Relaxed structures from a DFT study of C on Si's site next to Mg on Si's site in SiC (P63mc); 4H polytype

They can include metastable forms, forms that only their symmetry keeps from distorting, and reference structures, such as a clean host or a free molecule. Many lattices were held, and may come from another functional. Learned potentials proposed many of the starting structures, and made any amorphous part.

A supercell with the defect (49 C, 1 Mg and 46 Si atoms, net moment 2 μB), relaxed in HSE06:
96
Lattice="9.2337 5.3311 0 -9.2337 5.3311 0 0 5.3311 10.0772" pbc="T T T"
Si 1.556 2.686 0.011
Si -6.141 5.34 0.007
Si -3.074 5.331 0.001
Si 0.013 5.355 0.009
Si -4.642 7.984 0.016
Si -1.508 7.976 0.026
C -1.535 2.646 1.854
C 1.542 2.672 1.901
C -6.155 5.334 1.891
C -3.078 5.325 1.891
C 0.001 5.331 1.896
C 3.078 5.328 1.892
C -4.616 7.992 1.899
C -1.532 7.987 1.903
C 1.541 7.997 1.886
C 4.621 7.987 1.883
C -0.013 10.668 1.862
C 6.181 5.31 2.004
Si 0.002 1.773 2.509
Si -4.621 4.429 2.509
Si -1.537 4.433 2.51
Si 1.539 4.45 2.535
Si 4.637 4.452 2.519
Si -6.155 7.11 2.529
Si -3.074 7.102 2.526
Si 0.007 7.105 2.523
Si 3.084 7.102 2.513
Si 6.161 7.077 2.512
Si -1.546 9.765 2.543
Si 1.534 9.775 2.504
C -1.543 4.44 4.414
C 1.512 4.453 4.447
C -6.162 7.112 4.421
C -3.074 7.098 4.426
C 0.014 7.108 4.409
C 3.076 7.1 4.407
C 6.162 7.109 4.422
C -4.63 9.766 4.422
C 1.53 9.773 4.398
C 4.596 9.761 4.396
C -0.003 12.43 4.407
C -1.524 9.731 4.462
Si -3.098 5.316 5.018
Si 3.072 5.327 5.038
Si -7.706 8.002 5.043
Si -4.618 7.999 5.039
Si 1.548 8.001 5.029
Si 4.613 7.986 5.023
Si 7.696 7.994 5.03
Si -3.075 10.646 5.029
Si -0.002 10.653 5.04
Si 3.064 10.662 5.026
Si -0.032 5.365 5.065
Si -1.518 7.945 5.072
C -4.611 8.001 6.915
C 1.561 8.011 6.922
C 4.599 7.958 6.909
C 5.937 10.543 6.862
C -3.058 10.618 6.928
C -6.168 10.657 6.924
C -0.009 10.663 6.926
C 3.035 10.667 6.905
C -1.528 13.33 6.916
C 1.511 13.368 6.934
C -0.11 5.485 7.001
C -1.458 7.821 7.003
Si 6.141 8.83 7.521
Si 1.571 6.257 7.575
Si -3.052 8.822 7.576
Si -6.156 8.891 7.563
Si 0.043 8.901 7.572
Si 3.088 8.898 7.553
Si -4.612 11.518 7.555
Si -1.539 11.546 7.558
Si 1.517 11.571 7.566
Si 4.552 11.573 7.567
Si -0.039 14.276 7.579
C -1.059 6.495 7.705
C -1.214 6.407 9.111
C 6.162 8.645 9.374
C -4.609 11.537 9.449
C 4.473 11.639 9.382
C 1.591 6.245 9.459
C -6.16 8.918 9.455
C -3.081 8.888 9.456
C 0.035 8.934 9.455
C 3.085 8.899 9.45
C -1.533 11.538 9.454
C 1.521 11.567 9.456
C 0 14.224 9.461
Si -1.512 8.049 10.03
Si -9.179 10.67 10.037
Mg 6.247 10.748 9.955
Si 3.08 10.69 10.067
Si 1.551 13.334 10.074
Si 4.598 13.322 10.065

A supercell with the defect (49 C, 1 Mg and 46 Si atoms, net moment 2 μB), relaxed in PBEsol:
96
Lattice="9.2337 5.3311 0 -9.2337 5.3311 0 0 5.3311 10.0772" pbc="T T T"
Si 1.555 2.683 0.01
Si -6.142 5.341 0.008
Si -3.073 5.336 0
Si 0.01 5.352 0.009
Si -4.626 7.992 0.008
Si -1.527 7.986 0.016
C -1.535 2.646 1.855
C 1.541 2.671 1.9
C -6.156 5.333 1.891
C -3.078 5.325 1.891
C 0 5.33 1.895
C 3.077 5.327 1.892
C -4.616 7.991 1.897
C -1.533 7.987 1.9
C 1.54 7.996 1.886
C 4.622 7.988 1.886
C -0.015 10.667 1.862
C 6.18 5.314 2.01
Si 0.001 1.773 2.511
Si -4.62 4.431 2.511
Si -1.537 4.433 2.51
Si 1.537 4.449 2.536
Si 4.637 4.451 2.517
Si -6.154 7.11 2.527
Si -3.074 7.103 2.525
Si 0.004 7.105 2.521
Si 3.083 7.102 2.514
Si 6.163 7.081 2.516
Si -1.546 9.763 2.545
Si 1.532 9.775 2.504
C -1.541 4.44 4.412
C 1.513 4.453 4.447
C -6.161 7.111 4.419
C -3.074 7.099 4.424
C 0.014 7.107 4.408
C 3.077 7.101 4.407
C 6.163 7.111 4.424
C -4.63 9.767 4.422
C 1.531 9.773 4.398
C 4.599 9.762 4.398
C -0.003 12.43 4.407
C -1.523 9.73 4.463
Si -3.091 5.318 5.026
Si 3.072 5.328 5.038
Si -7.705 8.001 5.043
Si -4.617 7.998 5.036
Si 1.548 8.001 5.029
Si 4.616 7.989 5.026
Si 7.696 7.996 5.033
Si -3.074 10.648 5.027
Si -0.002 10.653 5.041
Si 3.067 10.662 5.025
Si -0.033 5.363 5.066
Si -1.519 7.945 5.073
C -4.609 8.001 6.913
C 1.558 8.009 6.92
C 4.601 7.962 6.909
C -3.057 10.618 6.927
C 5.972 10.558 6.871
C -6.168 10.658 6.925
C -0.008 10.662 6.926
C 3.04 10.665 6.904
C -1.527 13.331 6.917
C 1.512 13.368 6.934
C -0.119 5.483 6.998
C -1.465 7.814 7
Si 6.145 8.839 7.542
Si 1.565 6.254 7.573
Si -3.048 8.823 7.573
Si -6.154 8.888 7.562
Si 0.039 8.897 7.57
Si 3.089 8.896 7.554
Si -4.61 11.52 7.558
Si -1.539 11.549 7.561
Si 1.52 11.571 7.566
Si 4.569 11.569 7.561
Si -0.039 14.278 7.578
C -1.086 6.481 7.693
C -1.226 6.402 9.113
C 6.16 8.68 9.382
C 3.084 8.895 9.449
C -4.613 11.535 9.45
C 4.468 11.641 9.38
C 1.585 6.241 9.458
C -6.158 8.912 9.454
C -3.08 8.891 9.455
C 0.034 8.929 9.453
C -1.531 11.537 9.455
C 1.522 11.563 9.454
C -0.001 14.22 9.46
Si 0.044 5.337 10.039
Si -1.515 8.043 10.033
Mg 6.248 10.734 9.959
Si 3.077 10.683 10.07
Si 1.549 13.333 10.075
Si 4.606 13.328 10.072

A supercell with the defect (49 C, 1 Mg and 46 Si atoms, net moment 2 μB), relaxed in RPBE:
96
Lattice="9.2337 5.3311 0 -9.2337 5.3311 0 0 5.3311 10.0772" pbc="T T T"
Si 1.555 2.683 0.01
Si -6.142 5.34 0.008
Si -3.074 5.335 0.001
Si 0.01 5.353 0.009
Si -4.627 7.992 0.009
Si -1.525 7.985 0.018
C -1.535 2.646 1.855
C 1.541 2.671 1.9
C -6.156 5.333 1.892
C -3.078 5.325 1.891
C 0 5.33 1.896
C 3.078 5.327 1.892
C -4.616 7.992 1.897
C -1.533 7.987 1.901
C 1.54 7.996 1.886
C 4.622 7.987 1.886
C -0.016 10.667 1.862
C 6.18 5.314 2.008
Si 0.001 1.773 2.51
Si -4.62 4.431 2.511
Si -1.537 4.432 2.511
Si 1.538 4.449 2.536
Si 4.637 4.451 2.517
Si -6.154 7.11 2.527
Si -3.074 7.103 2.525
Si 0.005 7.105 2.522
Si 3.083 7.102 2.514
Si 6.162 7.08 2.515
Si -1.546 9.764 2.545
Si 1.533 9.775 2.504
C -1.541 4.44 4.412
C 1.513 4.452 4.446
C -6.161 7.111 4.419
C -3.074 7.099 4.424
C 0.014 7.107 4.408
C 3.077 7.101 4.407
C 6.163 7.111 4.423
C -4.63 9.767 4.422
C 1.531 9.773 4.398
C 4.599 9.762 4.398
C -0.003 12.43 4.407
C -1.523 9.73 4.462
Si -3.092 5.318 5.025
Si 3.072 5.328 5.038
Si -7.705 8.001 5.043
Si -4.617 7.998 5.036
Si 1.548 8.001 5.029
Si 4.616 7.988 5.026
Si 7.696 7.995 5.033
Si -3.074 10.648 5.027
Si -0.002 10.654 5.041
Si 3.066 10.662 5.025
Si -0.032 5.362 5.065
Si -1.52 7.946 5.072
C -4.609 8.001 6.913
C 1.558 8.01 6.921
C 4.601 7.962 6.91
C -3.058 10.619 6.927
C 5.968 10.557 6.871
C -6.168 10.657 6.924
C -0.008 10.662 6.926
C 3.04 10.665 6.904
C -1.527 13.331 6.917
C 1.513 13.367 6.934
C -0.115 5.479 6.997
C -1.467 7.819 6.999
Si 6.145 8.839 7.541
Si 1.565 6.253 7.573
Si -3.05 8.824 7.573
Si -6.154 8.889 7.562
Si 0.038 8.898 7.57
Si 3.089 8.896 7.554
Si -4.61 11.52 7.557
Si -1.54 11.549 7.56
Si 1.52 11.571 7.566
Si 4.566 11.57 7.562
Si -0.038 14.276 7.578
C -1.085 6.481 7.696
C -1.229 6.4 9.117
C 6.16 8.679 9.382
C 3.085 8.896 9.449
C -4.612 11.536 9.45
C 4.472 11.639 9.381
C 1.586 6.242 9.458
C -6.158 8.912 9.454
C -3.08 8.89 9.455
C 0.034 8.929 9.454
C -1.532 11.537 9.455
C 1.522 11.564 9.455
C -0.001 14.221 9.46
Si 0.045 5.337 10.039
Si -1.515 8.044 10.033
Mg 6.251 10.736 9.96
Si 3.078 10.684 10.07
Si 1.549 13.333 10.074
Si 4.606 13.327 10.071

A supercell with the defect (49 C, 1 Mg and 46 Si atoms, net moment 2 μB), relaxed in r2SCAN:
96
Lattice="9.2337 5.3311 0 -9.2337 5.3311 0 0 5.3311 10.0772" pbc="T T T"
Si 1.557 2.684 0.013
Si -6.141 5.336 0.009
Si -3.075 5.331 0.003
Si 0.014 5.352 0.012
Si -4.629 7.985 0.011
Si -1.519 7.983 0.022
Si 1.548 8.001 0
C -1.533 2.649 1.854
C 1.543 2.673 1.899
C -6.155 5.334 1.89
C -3.077 5.326 1.89
C 0.001 5.333 1.894
C 3.079 5.329 1.89
C -4.614 7.993 1.895
C -1.533 7.989 1.899
C 1.54 7.998 1.885
C 4.621 7.988 1.884
C -0.013 10.669 1.86
C 6.181 5.317 2.001
Si 0.002 1.774 2.509
Si -4.62 4.431 2.51
Si -1.537 4.435 2.509
Si 1.539 4.452 2.534
Si 4.641 4.455 2.516
Si -6.153 7.112 2.526
Si -3.074 7.105 2.524
Si 0.004 7.108 2.521
Si 3.082 7.103 2.513
Si 6.162 7.079 2.513
Si -1.55 9.769 2.54
Si 1.533 9.776 2.504
C -1.543 4.442 4.413
C 1.513 4.454 4.445
C -6.163 7.113 4.419
C -3.075 7.1 4.425
C 0.012 7.109 4.408
C 3.075 7.102 4.407
C 6.16 7.112 4.423
C -4.63 9.768 4.422
C 1.53 9.774 4.398
C 4.597 9.763 4.397
C -0.005 12.432 4.407
C -1.524 9.734 4.46
Si -3.095 5.319 5.021
Si 3.072 5.328 5.038
Si -7.707 8.002 5.042
Si -4.618 8 5.038
Si 1.547 8.001 5.029
Si 4.614 7.987 5.026
Si 7.694 7.995 5.032
Si -3.075 10.647 5.03
Si -0.003 10.653 5.04
Si 3.065 10.662 5.026
Si -0.033 5.365 5.063
Si -1.519 7.948 5.071
C -4.612 8 6.915
C 1.559 8.011 6.922
C 4.599 7.96 6.91
C 5.947 10.545 6.863
C -3.057 10.619 6.929
C -6.166 10.658 6.925
C -0.007 10.662 6.926
C 3.038 10.666 6.905
C -1.529 13.33 6.917
C 1.511 13.367 6.932
C -0.107 5.48 6.998
C -1.46 7.827 7.001
Si 6.142 8.832 7.535
Si 1.571 6.254 7.575
Si -3.052 8.821 7.577
Si -6.157 8.89 7.563
Si 0.044 8.9 7.573
Si 3.088 8.895 7.554
Si -4.611 11.52 7.558
Si -1.538 11.545 7.56
Si 1.518 11.57 7.566
Si 4.559 11.569 7.564
Si -0.039 14.272 7.58
C -1.07 6.489 7.705
C -1.224 6.4 9.117
C 6.161 8.665 9.377
C 3.087 8.895 9.449
C 4.469 11.637 9.379
C 1.589 6.24 9.459
C -6.163 8.912 9.455
C -3.08 8.884 9.457
C 0.037 8.93 9.455
C -4.611 11.533 9.451
C -1.531 11.536 9.455
C 1.522 11.565 9.455
C 0.001 14.22 9.46
Si -1.512 8.044 10.034
Si -9.183 10.667 10.04
Mg 6.249 10.733 9.957
Si 3.08 10.682 10.071
Si 4.603 13.322 10.072
